Relaxed structures from a DFT study of these cases:
- the added Co atom (originally bonded to 3 Co) carrying 1 acac on Co(0001) with an adatom
- the reaction Co(acac)* + Hacac(g) → Co(acac)2* + 0.5 H2(g) at the added Co atom (originally bonded to 3 Co) on Co(0001) with an adatom
- the reaction Co(acac)2* → Co(acac)2(g) at the added Co atom (originally bonded to 3 Co) on Co(0001) with an adatom
- the added Co atom (originally bonded to 3 Co) carrying 2 acac on Co(0001) with an adatom
- the reaction Co* + 2 Hacac(g) → Co(acac)2(g) + H2(g) at the added Co atom (originally bonded to 3 Co) on Co(0001) with an adatom
- the etch reaction Co(s) + 2 Hacac(g) → Co(acac)2(g) + H2(g) of bulk Co (P63/mmc)

They can include metastable forms and reference structures, such as a clean host or a free molecule. Learned potentials proposed many of the starting structures, and made any amorphous part.

A slab (C10Co76H14O4, net moment 132.8 μB), relaxed in r2SCAN+rVV10 with the first 25 atoms held:
104
Lattice="12.3167 0 0 6.1583 10.6666 0 0 0 25" pbc="T T F"
Co 0 0 6
Co 2.463 0 6
Co 4.927 0 6
Co 7.39 0 6
Co 9.853 0 6
Co 1.232 2.133 6
Co 3.695 2.133 6
Co 6.158 2.133 6
Co 8.622 2.133 6
Co 11.085 2.133 6
Co 2.463 4.267 6
Co 4.927 4.267 6
Co 7.39 4.267 6
Co 9.853 4.267 6
Co 12.317 4.267 6
Co 3.695 6.4 6
Co 6.158 6.4 6
Co 8.622 6.4 6
Co 11.085 6.4 6
Co 13.548 6.4 6
Co 4.927 8.533 6
Co 7.39 8.533 6
Co 9.853 8.533 6
Co 12.317 8.533 6
Co 14.78 8.533 6
Co 2.433 1.398 7.944
Co 4.89 1.446 7.935
Co 7.375 1.442 7.938
Co 3.674 3.528 7.935
Co 11.123 3.536 7.946
Co 6.133 3.551 7.93
Co 8.593 3.557 7.94
Co 4.923 5.674 7.92
Co 9.837 5.702 7.894
Co 14.771 5.679 7.937
Co 6.159 7.816 7.915
Co 13.543 7.814 7.905
Co 11.117 7.873 7.924
Co 7.377 9.921 7.937
Co 14.758 9.938 7.932
Co 17.237 9.931 7.924
Co 12.319 9.965 7.931
Co 9.827 1.426 7.974
Co 12.271 1.391 7.953
Co 13.518 3.527 7.961
Co 7.395 5.672 7.98
Co 12.341 5.677 7.987
Co 8.665 7.8 7.997
Co 16.015 7.789 7.965
Co 9.853 9.959 7.956
Co 9.935 4.212 9.811
Co 11.021 6.451 9.8
Co 7.406 0.033 9.877
Co 9.863 0.044 9.902
Co 12.331 0.061 9.936
Co 3.674 2.091 9.944
Co 6.11 2.076 9.895
Co 1.244 2.158 9.904
Co 4.915 4.237 9.866
Co 2.505 4.273 9.864
Co 3.73 6.417 9.878
Co 6.128 6.42 9.872
Co 7.39 8.516 9.888
Co 14.874 8.596 9.943
Co 17.267 8.593 9.927
Co 8.614 10.63 9.92
Co 11.1 10.645 9.89
Co 13.63 6.482 10.024
Co 12.427 8.583 10.033
Co 8.552 2.133 10.127
Co 11.108 2.171 10.077
Co 7.31 4.174 10.061
Co 12.441 4.361 10.144
Co 8.529 6.297 10.079
Co 9.81 8.512 10.077
O 10.315 3.289 11.692
O 10.717 7.476 11.65
Co 10.516 5.387 11.8
C 13.129 7.489 11.901
C 11.852 8.181 11.929
C 9.186 2.584 11.992
C 7.904 3.265 11.958
C 7.641 4.703 12.003
O 8.623 5.644 12.009
C 13.38 6.052 12.004
O 12.399 5.117 12.076
H 13.941 8.08 12.323
H 7.099 2.684 12.401
H 14.894 4.624 12.54
H 6.138 6.147 12.526
H 15.437 6.315 12.636
H 10.803 9.915 12.633
H 10.252 0.874 12.722
H 5.605 4.459 12.699
C 6.449 5.14 12.819
C 14.594 5.642 12.803
C 11.66 9.299 12.915
C 9.389 1.483 12.996
H 12.547 9.931 12.965
H 8.509 0.841 13.053
H 6.737 5.173 13.878
H 14.334 5.651 13.869
H 11.469 8.876 13.909
H 9.572 1.923 13.984

A slab (C10Co76H14O4, net moment 131.3 μB), relaxed in r2SCAN+rVV10 with the first 25 atoms held:
104
Lattice="12.3167 0 0 6.1583 10.6666 0 0 0 25" pbc="T T F"
Co 0 0 6
Co 2.463 0 6
Co 4.927 0 6
Co 7.39 0 6
Co 9.853 0 6
Co 1.232 2.133 6
Co 3.695 2.133 6
Co 6.158 2.133 6
Co 8.622 2.133 6
Co 11.085 2.133 6
Co 2.463 4.267 6
Co 4.927 4.267 6
Co 7.39 4.267 6
Co 9.853 4.267 6
Co 12.317 4.267 6
Co 3.695 6.4 6
Co 6.158 6.4 6
Co 8.622 6.4 6
Co 11.085 6.4 6
Co 13.548 6.4 6
Co 4.927 8.533 6
Co 7.39 8.533 6
Co 9.853 8.533 6
Co 12.317 8.533 6
Co 14.78 8.533 6
Co 2.495 1.447 7.939
Co 4.962 1.4 7.947
Co 12.325 1.443 7.942
Co 3.719 3.528 7.929
Co 8.585 3.55 7.92
Co 13.571 3.549 7.923
Co 4.942 5.682 7.933
Co 9.866 5.709 7.882
Co 14.788 5.679 7.922
Co 6.159 7.832 7.927
Co 13.548 7.807 7.921
Co 8.596 7.881 7.928
Co 12.334 9.932 7.93
Co 14.788 9.916 7.939
Co 7.389 9.963 7.941
Co 17.244 9.958 7.908
Co 7.416 1.411 7.955
Co 9.887 1.453 7.988
Co 6.187 3.52 7.957
Co 11.121 3.559 7.954
Co 7.361 5.691 7.978
Co 12.313 5.669 7.972
Co 11.037 7.807 8.002
Co 15.999 7.815 7.958
Co 9.864 9.958 7.952
Co 9.774 4.19 9.799
Co 8.702 6.401 9.788
Co 7.372 0.031 9.925
Co 9.837 0.046 9.89
Co 12.289 0.002 9.882
Co 1.273 2.047 9.899
Co 3.721 2.071 9.949
Co 6.121 2.141 9.918
Co 2.477 4.224 9.857
Co 4.889 4.259 9.863
Co 13.589 6.417 9.872
Co 16.001 6.423 9.864
Co 12.327 8.508 9.885
Co 17.182 8.573 9.907
Co 8.607 10.623 9.896
Co 11.074 10.606 9.932
Co 6.098 6.46 10.043
Co 14.77 8.581 9.969
Co 8.609 2.122 10.05
Co 12.412 4.163 10.06
Co 7.282 4.348 10.073
Co 11.192 6.301 10.051
Co 7.326 8.534 10.08
Co 9.892 8.482 10.094
Co 11.17 2.134 10.183
O 9.412 3.461 11.724
O 9.064 7.316 11.705
Co 9.25 5.385 11.868
C 6.649 7.396 11.938
C 10.52 2.694 12.008
C 11.819 3.335 11.99
C 12.083 4.767 11.988
O 7.421 5.043 12.044
O 11.095 5.707 11.99
C 6.415 5.96 11.993
C 7.932 8.066 11.953
H 5.842 7.98 12.375
H 12.61 2.752 12.452
H 4.937 4.483 12.507
H 13.582 6.236 12.464
H 14.124 4.556 12.671
H 4.367 6.161 12.656
H 9.037 9.747 12.704
H 9.361 1.06 12.775
C 13.278 5.235 12.783
C 5.223 5.498 12.796
C 10.261 1.621 13.031
C 8.152 9.163 12.961
H 7.291 9.83 12.996
H 11.101 0.927 13.083
H 12.998 5.293 13.842
H 5.496 5.48 13.858
H 10.118 2.084 14.016
H 8.302 8.719 13.954

A slab (C10Co76H14O4, net moment 132.8 μB), relaxed in r2SCAN+rVV10 with the first 25 atoms held:
104
Lattice="12.3167 0 0 6.1583 10.6666 0 0 0 25" pbc="T T F"
Co 0 0 6
Co 2.463 0 6
Co 4.927 0 6
Co 7.39 0 6
Co 9.853 0 6
Co 1.232 2.133 6
Co 3.695 2.133 6
Co 6.158 2.133 6
Co 8.622 2.133 6
Co 11.085 2.133 6
Co 2.463 4.267 6
Co 4.927 4.267 6
Co 7.39 4.267 6
Co 9.853 4.267 6
Co 12.317 4.267 6
Co 3.695 6.4 6
Co 6.158 6.4 6
Co 8.622 6.4 6
Co 11.085 6.4 6
Co 13.548 6.4 6
Co 4.927 8.533 6
Co 7.39 8.533 6
Co 9.853 8.533 6
Co 12.317 8.533 6
Co 14.78 8.533 6
Co 2.496 1.443 7.932
Co 4.956 1.386 7.943
Co 7.43 1.395 7.949
Co 12.33 1.442 7.937
Co 3.714 3.524 7.935
Co 8.585 3.543 7.932
Co 11.116 3.559 7.941
Co 13.573 3.552 7.93
Co 4.939 5.674 7.936
Co 9.871 5.704 7.895
Co 14.791 5.672 7.919
Co 6.164 7.815 7.907
Co 13.558 7.807 7.922
Co 8.59 7.87 7.924
Co 12.34 9.929 7.935
Co 14.803 9.911 7.932
Co 17.26 9.936 7.924
Co 7.386 9.964 7.932
Co 9.889 1.436 7.981
Co 6.183 3.52 7.966
Co 7.366 5.676 7.985
Co 12.315 5.672 7.978
Co 11.046 7.8 7.991
Co 16.014 7.791 7.963
Co 9.855 9.953 7.958
Co 9.76 4.195 9.809
Co 8.688 6.447 9.8
Co 7.378 0.046 9.926
Co 12.295 0.022 9.873
Co 9.843 0.051 9.899
Co 1.283 2.068 9.895
Co 3.719 2.093 9.94
Co 6.136 2.166 9.908
Co 2.469 4.241 9.867
Co 4.877 4.278 9.867
Co 13.569 6.42 9.874
Co 15.968 6.432 9.871
Co 12.311 8.508 9.885
Co 17.146 8.595 9.942
Co 8.607 10.642 9.888
Co 11.085 10.628 9.919
Co 6.078 6.477 10.024
Co 7.279 8.574 10.036
Co 14.747 8.597 9.957
Co 8.599 2.147 10.065
Co 11.171 2.132 10.134
Co 12.395 4.167 10.065
Co 7.265 4.363 10.132
Co 11.171 6.284 10.078
Co 9.892 8.505 10.08
O 9.387 3.277 11.682
O 8.989 7.468 11.654
Co 9.187 5.378 11.797
C 6.576 7.478 11.903
C 7.852 8.172 11.93
C 10.518 2.578 11.989
C 11.799 3.261 11.961
C 12.061 4.699 12.007
O 11.078 5.638 12.012
C 6.325 6.041 12.005
O 7.306 5.106 12.077
H 5.763 8.069 12.323
H 12.602 2.68 12.409
H 4.809 4.613 12.53
H 13.561 6.144 12.531
H 4.267 6.304 12.631
H 8.897 9.911 12.631
H 9.455 0.861 12.71
H 14.097 4.457 12.702
C 13.252 5.136 12.823
C 5.109 5.629 12.798
C 8.042 9.293 12.914
C 10.312 1.476 12.991
H 7.153 9.923 12.962
H 11.194 0.84 13.058
H 12.964 5.168 13.882
H 5.365 5.633 13.865
H 8.234 8.872 13.909
H 10.116 1.916 13.977

A slab (C10Co76H14O4, net moment 131.1 μB), relaxed in r2SCAN+rVV10 with the first 25 atoms held:
104
Lattice="12.3167 0 0 6.1583 10.6666 0 0 0 25" pbc="T T F"
Co 0 0 6
Co 2.463 0 6
Co 4.927 0 6
Co 7.39 0 6
Co 9.853 0 6
Co 1.232 2.133 6
Co 3.695 2.133 6
Co 6.158 2.133 6
Co 8.622 2.133 6
Co 11.085 2.133 6
Co 2.463 4.267 6
Co 4.927 4.267 6
Co 7.39 4.267 6
Co 9.853 4.267 6
Co 12.317 4.267 6
Co 3.695 6.4 6
Co 6.158 6.4 6
Co 8.622 6.4 6
Co 11.085 6.4 6
Co 13.548 6.4 6
Co 4.927 8.533 6
Co 7.39 8.533 6
Co 9.853 8.533 6
Co 12.317 8.533 6
Co 14.78 8.533 6
Co 7.38 1.424 7.925
Co 9.848 1.443 7.935
Co 12.333 1.456 7.948
Co 3.668 3.566 7.912
Co 11.089 3.586 7.925
Co 13.545 3.569 7.942
Co 7.351 5.682 7.883
Co 9.908 5.673 7.938
Co 13.572 7.838 7.923
Co 16.027 7.844 7.913
Co 8.62 7.864 7.928
Co 9.844 9.943 7.947
Co 7.387 9.985 7.93
Co 12.317 9.968 7.917
Co 17.252 9.976 7.909
Co 4.928 1.42 7.953
Co 2.435 1.453 7.951
Co 6.114 3.508 7.95
Co 8.625 3.536 7.983
Co 4.951 5.679 7.982
Co 12.325 5.729 7.966
Co 14.803 5.724 7.951
Co 6.188 7.845 7.984
Co 11.076 7.82 7.967
Co 14.802 9.964 7.962
Co 8.625 6.334 9.694
Co 7.309 4.304 9.841
Co 0.032 0.007 9.875
Co 4.928 0.007 9.894
Co 2.518 0.073 9.886
Co 11.111 2.097 9.861
Co 3.732 2.151 9.901
Co 12.304 4.26 9.898
Co 14.771 4.294 9.922
Co 16.005 6.418 9.904
Co 12.262 8.502 9.879
Co 17.211 8.548 9.864
Co 13.55 10.582 9.933
Co 16.011 10.62 9.864
Co 8.626 2.012 10.027
Co 1.256 2.151 9.992
Co 4.91 4.285 9.99
Co 13.464 6.362 9.959
Co 14.711 8.476 9.955
Co 6.217 2.073 10.129
Co 9.818 4.173 10.074
Co 6.139 6.515 10.075
Co 9.822 8.528 10.133
Co 7.459 8.629 10.069
Co 11.008 6.371 10.184
O 6.642 4.203 11.765
Co 8.216 5.292 11.867
C 7.669 2.033 11.974
C 9.041 2.512 11.968
C 6.489 2.864 12
O 9.383 3.835 12.017
O 9.775 6.382 11.987
O 6.953 6.675 11.975
C 7.216 8.007 11.998
C 8.576 8.521 11.966
C 9.797 7.739 12.058
H 7.545 1.048 12.417
H 11.067 1.909 12.397
H 8.668 9.519 12.386
H 5.193 8.495 12.535
H 9.864 0.615 12.607
C 10.048 1.684 12.73
H 4.478 3.075 12.72
H 6.338 9.843 12.72
H 11.822 7.761 12.777
C 6.212 8.765 12.828
H 10.999 9.328 12.88
H 5.194 1.48 13.016
C 5.397 2.551 12.987
C 10.871 8.251 12.987
H 9.983 1.943 13.794
H 6.343 8.491 13.883
H 5.711 2.884 13.985
H 10.582 8.023 14.021

A slab (C10Co76H14O4, net moment 132.7 μB), relaxed in r2SCAN+rVV10 with the first 25 atoms held:
104
Lattice="12.3167 0 0 6.1583 10.6666 0 0 0 25" pbc="T T F"
Co 0 0 6
Co 2.463 0 6
Co 4.927 0 6
Co 7.39 0 6
Co 9.853 0 6
Co 1.232 2.133 6
Co 3.695 2.133 6
Co 6.158 2.133 6
Co 8.622 2.133 6
Co 11.085 2.133 6
Co 2.463 4.267 6
Co 4.927 4.267 6
Co 7.39 4.267 6
Co 9.853 4.267 6
Co 12.317 4.267 6
Co 3.695 6.4 6
Co 6.158 6.4 6
Co 8.622 6.4 6
Co 11.085 6.4 6
Co 13.548 6.4 6
Co 4.927 8.533 6
Co 7.39 8.533 6
Co 9.853 8.533 6
Co 12.317 8.533 6
Co 14.78 8.533 6
Co 4.908 1.435 7.937
Co 9.854 1.409 7.926
Co 12.302 1.385 7.926
Co 3.682 3.518 7.936
Co 8.606 3.54 7.934
Co 11.105 3.558 7.944
Co 4.925 5.666 7.919
Co 9.835 5.716 7.899
Co 14.777 5.673 7.933
Co 6.162 7.815 7.918
Co 13.548 7.816 7.906
Co 11.108 7.877 7.938
Co 7.358 9.95 7.942
Co 9.85 9.964 7.949
Co 12.32 9.966 7.935
Co 2.426 1.407 7.955
Co 7.388 1.433 7.958
Co 6.137 3.543 7.951
Co 13.521 3.557 7.971
Co 7.398 5.658 7.99
Co 12.332 5.685 7.98
Co 8.659 7.81 7.99
Co 16.012 7.791 7.956
Co 14.753 9.945 7.952
Co 17.248 9.942 7.951
Co 9.878 4.253 9.797
Co 11.034 6.431 9.809
Co 7.395 0.05 9.912
Co 9.857 0.039 9.921
Co 3.66 2.11 9.928
Co 6.111 2.094 9.892
Co 11.1 2.156 9.895
Co 13.533 2.169 9.912
Co 2.476 4.274 9.877
Co 4.909 4.253 9.868
Co 3.714 6.414 9.864
Co 6.12 6.428 9.862
Co 7.381 8.553 9.882
Co 17.247 8.602 9.933
Co 8.624 10.638 9.925
Co 11.1 10.647 9.886
Co 12.334 0.057 9.977
Co 8.619 2.174 10.006
Co 13.623 6.445 10.011
Co 12.425 8.575 10.029
Co 14.856 8.59 9.962
Co 7.329 4.179 10.116
Co 8.534 6.342 10.066
Co 9.817 8.52 10.059
Co 12.291 4.299 10.256
O 10.715 7.441 11.619
Co 10.399 5.372 11.855
C 13.124 7.466 11.882
C 11.846 8.153 11.916
C 7.493 4.899 12.021
O 8.493 5.815 12.005
C 13.356 6.023 11.982
C 7.781 3.465 12.095
O 12.346 5.119 12.064
H 13.936 8.048 12.316
H 6.918 2.866 12.375
H 5.968 6.384 12.364
H 14.847 4.574 12.528
H 5.43 4.71 12.649
H 15.404 6.26 12.645
H 10.783 9.871 12.638
C 9.008 2.965 12.672
O 10.079 3.617 12.74
C 6.269 5.401 12.745
C 14.553 5.593 12.795
C 11.636 9.25 12.921
H 8.174 1 12.984
H 12.522 9.88 12.998
H 9.93 1.137 13.264
C 8.968 1.636 13.373
H 6.517 5.521 13.807
H 14.277 5.593 13.857
H 11.43 8.806 13.903
H 8.793 1.811 14.44

A slab (C10Co76H14O4, net moment 132.8 μB), relaxed in r2SCAN+rVV10 with the first 25 atoms held:
104
Lattice="12.3167 0 0 6.1583 10.6666 0 0 0 25" pbc="T T F"
Co 0 0 6
Co 2.463 0 6
Co 4.927 0 6
Co 7.39 0 6
Co 9.853 0 6
Co 1.232 2.133 6
Co 3.695 2.133 6
Co 6.158 2.133 6
Co 8.622 2.133 6
Co 11.085 2.133 6
Co 2.463 4.267 6
Co 4.927 4.267 6
Co 7.39 4.267 6
Co 9.853 4.267 6
Co 12.317 4.267 6
Co 3.695 6.4 6
Co 6.158 6.4 6
Co 8.622 6.4 6
Co 11.085 6.4 6
Co 13.548 6.4 6
Co 4.927 8.533 6
Co 7.39 8.533 6
Co 9.853 8.533 6
Co 12.317 8.533 6
Co 14.78 8.533 6
Co 2.438 1.405 7.948
Co 4.862 1.444 7.947
Co 7.366 1.429 7.937
Co 3.664 3.541 7.938
Co 13.534 3.525 7.938
Co 6.135 3.559 7.934
Co 8.585 3.552 7.933
Co 11.123 3.552 7.947
Co 4.916 5.692 7.917
Co 9.831 5.698 7.92
Co 6.135 7.811 7.929
Co 16.017 7.831 7.949
Co 11.098 7.86 7.913
Co 17.218 9.932 7.938
Co 9.822 9.97 7.934
Co 12.284 9.97 7.934
Co 14.765 9.964 7.902
Co 9.818 1.448 7.988
Co 12.274 1.415 7.956
Co 7.4 5.679 8
Co 12.358 5.682 7.966
Co 14.765 5.702 7.952
Co 8.627 7.792 7.955
Co 13.533 7.848 7.952
Co 7.357 9.921 7.952
Co 9.921 4.179 9.808
Co 11.052 6.43 9.784
Co 9.866 0.021 9.893
Co 12.324 0.021 9.92
Co 1.248 2.138 9.904
Co 6.112 2.051 9.893
Co 4.921 4.237 9.868
Co 2.501 4.285 9.86
Co 3.742 6.426 9.874
Co 6.168 6.394 9.883
Co 7.414 8.483 9.91
Co 9.833 8.511 9.886
Co 14.858 8.554 9.888
Co 8.619 10.642 9.918
Co 11.102 10.622 9.911
Co 13.558 10.621 9.873
Co 3.683 2.102 9.96
Co 12.418 4.34 10.04
Co 12.342 8.489 10.015
Co 4.993 8.568 9.959
Co 8.523 2.1 10.113
Co 11.087 2.121 10.069
Co 7.321 4.177 10.057
Co 13.62 6.488 10.123
Co 8.624 6.322 10.198
O 10.295 3.249 11.661
Co 10.588 5.331 11.821
C 7.885 3.222 11.938
C 9.167 2.544 11.971
C 7.64 4.662 12.013
O 12.482 4.881 12.011
O 8.637 5.577 12.04
C 13.474 5.801 12.03
C 13.184 7.239 12.092
H 7.078 2.64 12.377
H 2.686 4.327 12.393
H 14.045 7.838 12.38
H 6.148 6.112 12.547
C 11.95 7.746 12.646
H 10.238 0.833 12.695
H 5.601 4.426 12.701
H 15.535 6.005 12.66
O 10.876 7.096 12.703
C 6.449 5.099 12.83
C 14.698 5.312 12.762
H 8.499 0.807 13.045
C 9.38 1.446 12.975
H 12.795 9.704 12.982
H 11.028 9.586 13.201
C 11.981 9.077 13.343
H 14.449 5.205 13.825
H 6.736 5.12 13.889
H 9.576 1.889 13.959
H 12.116 8.901 14.416

A molecule (C10CoH14O4, net moment 1 μB), relaxed in r2SCAN+rVV10:
29
C10CoH14O4
Co 0.001 0.002 0
O 1.821 -0.29 -0.012
C 2.536 -0.615 -1.019
C 3.995 -0.791 -0.724
C 2.047 -0.792 -2.314
C 0.709 -0.58 -2.647
C 0.244 -0.72 -4.066
O -0.202 -0.251 -1.815
H 4.393 0.136 -0.307
H 4.119 -1.561 0.04
H 4.564 -1.063 -1.61
H 2.739 -1.067 -3.097
H -0.544 -1.473 -4.115
H -0.197 0.223 -4.395
H 1.053 -0.996 -4.738
O 0.204 0.261 1.814
C -0.708 0.587 2.646
C -0.242 0.732 4.064
C -2.048 0.79 2.314
C -2.536 0.609 1.02
C -3.997 0.778 0.725
O -1.821 0.285 0.013
H 0.543 1.489 4.11
H 0.203 -0.207 4.396
H -1.052 1.008 4.737
H -2.741 1.063 3.097
H -4.567 1.05 1.611
H -4.391 -0.152 0.311
H -4.124 1.546 -0.04
